Relaxed crystal structures

NaFeIO6 (P312), relaxed in r2SCAN:
{"group": "P312", "cell": {"a": 4.985, "c": 5.159}, "sites": [["Na", "1a", 0, 0, 0], ["Fe", "1d", "1/3", "2/3", 0.5], ["I", "1f", "2/3", "1/3", 0.5], ["O", "6l", 0.3785, -0.0026, 0.7052]]}

NaFe2O3 (P-1), relaxed in r2SCAN:
{"group": "P-1", "cell": {"a": 3.031, "b": 5.183, "c": 7.863, "alpha": 89.54, "beta": 89.1, "gamma": 89.04}, "sites": [["Na", "2i", 0.2458, 0.2538, 0.4961], ["Fe", "2i", 0.2116, 0.59, 0.1689], ["Fe", "2i", 0.238, 0.9335, 0.829], ["O", "2i", 0.2489, 0.2458, 0.0032], ["O", "2i", 0.254, 0.5806, 0.7074], ["O", "2i", 0.2758, 0.9194, 0.3024]]}

NaFe3O6 (R3), relaxed in r2SCAN:
{"group": "R3", "cell": {"a": 5.046, "c": 13.62}, "sites": [["Na", "3a", 0, 0, 0.361], ["Fe", "3a", 0, 0, 0.138], ["Fe", "3a", 0, 0, 0.6271], ["Fe", "3a", 0, 0, 0.8396], ["O", "9b", 0.3023, -0.0196, 0.2261], ["O", "9b", 0.6722, -0.0863, 0.7374]]}

Na2FeO3 (C2/m), relaxed in r2SCAN:
{"group": "C2/m", "cell": {"a": 5.525, "b": 8.853, "c": 5.681, "beta": 111.67}, "sites": [["Fe", "4g", 0, 0.1691, 0], ["Na", "2b", 0, 0.5, 0], ["Na", "2c", 0, 0, 0.5], ["Na", "4h", 0, 0.3422, 0.5], ["O", "4i", 0.181, 0, 0.2], ["O", "8j", 0.2231, 0.3039, 0.2055]]}

Na2FeO3 (Cmc21), relaxed in r2SCAN:
{"group": "Cmc2_1", "cell": {"a": 10.181, "b": 6.493, "c": 5.055}, "sites": [["Na", "8b", 0.1607, 0.1627, 0], ["Fe", "4a", 0, 0.3383, 0.4686], ["O", "4a", 0, 0.4019, 0.1082], ["O", "8b", 0.1345, 0.1868, 0.5321]]}

Na2FeO3 (Cc), relaxed in r2SCAN:
{"group": "Cc", "cell": {"a": 9.188, "b": 6.102, "c": 5.191, "beta": 91.02}, "sites": [["Na", "4a", 0.168, 0.6219, 0.27], ["Na", "4a", 0.8468, 0.6443, 0.2667], ["Fe", "4a", 0.0022, 0.0878, 0.3053], ["O", "4a", 0.0081, 0.3631, 0.4105], ["O", "4a", 0.1319, 0.0802, 0.0447], ["O", "4a", 0.8668, -0.0072, 0.5357]]}

Na2Fe3O6 (P-1), relaxed in r2SCAN:
{"group": "P-1", "cell": {"a": 3.008, "b": 7.732, "c": 6.383, "alpha": 120.53, "beta": 90.47, "gamma": 99.97}, "sites": [["Fe", "1a", 0, 0, 0], ["Fe", "2i", 0.6732, 0.3277, -0.014], ["Na", "2i", 0.344, 0.6974, 0.503], ["O", "2i", 0.5778, 0.0252, 0.8174], ["O", "2i", 0.8491, 0.708, 0.8083], ["O", "2i", 0.1855, 0.3629, 0.8074]]}

Na2Fe3O6 (P-1), relaxed in r2SCAN:
{"group": "P-1", "cell": {"a": 3.028, "b": 7.581, "c": 5.803, "alpha": 81.08, "beta": 107.02, "gamma": 99.83}, "sites": [["Fe", "1a", 0, 0, 0], ["Fe", "2i", 0.6698, 0.3433, -0.0363], ["Na", "2i", 0.8879, 0.2463, 0.486], ["O", "2i", 0.5128, 0.1198, 0.7995], ["O", "2i", 0.8035, 0.8014, 0.8338], ["O", "2i", 0.1261, 0.468, 0.7974]]}

Na3Fe2O6 (C2), relaxed in r2SCAN:
{"group": "C2", "cell": {"a": 5.219, "b": 8.657, "c": 5.525, "beta": 109.84}, "sites": [["Fe", "2a", 0, 0.169, 0], ["Fe", "2a", 0, 0.8295, 0], ["Na", "2b", 0, -0.0054, 0.5], ["Na", "2b", 0, 0.3404, 0.5], ["Na", "2b", 0, 0.6406, 0.5], ["O", "4c", 0.1817, -0.0061, 0.1999], ["O", "4c", 0.2359, 0.2993, 0.2083], ["O", "4c", 0.7536, 0.1833, 0.1911]]}

Na2Fe3O6 (P-1), relaxed in r2SCAN:
{"group": "P-1", "cell": {"a": 3.024, "b": 7.647, "c": 5.905, "alpha": 69.92, "beta": 90.99, "gamma": 99.05}, "sites": [["Fe", "1a", 0, 0, 0], ["Fe", "2i", 0.6803, 0.3431, -0.027], ["Na", "2i", 0.1735, 0.274, 0.4823], ["O", "2i", 0.6354, 0.156, 0.8006], ["O", "2i", 0.8879, 0.8294, 0.8432], ["O", "2i", 0.2495, 0.5096, 0.7974]]}

Na3Fe2O6 (P1), relaxed in r2SCAN:
{"group": "P1", "cell": {"a": 5.087, "b": 5.218, "c": 5.763, "alpha": 77.47, "beta": 108.47, "gamma": 121.45}, "sites": [["Na", "1a", 0.993, 0, 0.98], ["Na", "1a", 0.157, 0.0053, 0.4839], ["Na", "1a", 0.8504, 0.3384, 0.5201], ["Fe", "1a", 0.3364, 0.6693, 0.0192], ["Fe", "1a", 0.6554, 0.3348, -0.0031], ["O", "1a", 0.4583, 0.0269, 0.2021], ["O", "1a", 0.0587, 0.3727, 0.1949], ["O", "1a", 0.6844, 0.6138, 0.1896], ["O", "1a", 0.5566, 0.0204, 0.8195], ["O", "1a", 0.9545, 0.6286, 0.815], ["O", "1a", 0.3424, 0.3896, 0.8003]]}

Na3Fe2O6 (C2), relaxed in r2SCAN:
{"group": "C2", "cell": {"a": 5.26, "b": 8.694, "c": 5.752, "beta": 110.1}, "sites": [["Fe", "2a", 0, 0.17, 0], ["Fe", "2a", 0, 0.8304, 0], ["Na", "2a", 0, 0.4984, 0], ["Na", "2b", 0, 1.0035, 0.5], ["Na", "2b", 0, 0.3457, 0.5], ["O", "4c", 0.179, 0.9925, 0.1922], ["O", "4c", 0.2374, 0.2979, 0.2017], ["O", "4c", 0.7632, 0.1869, 0.1846]]}
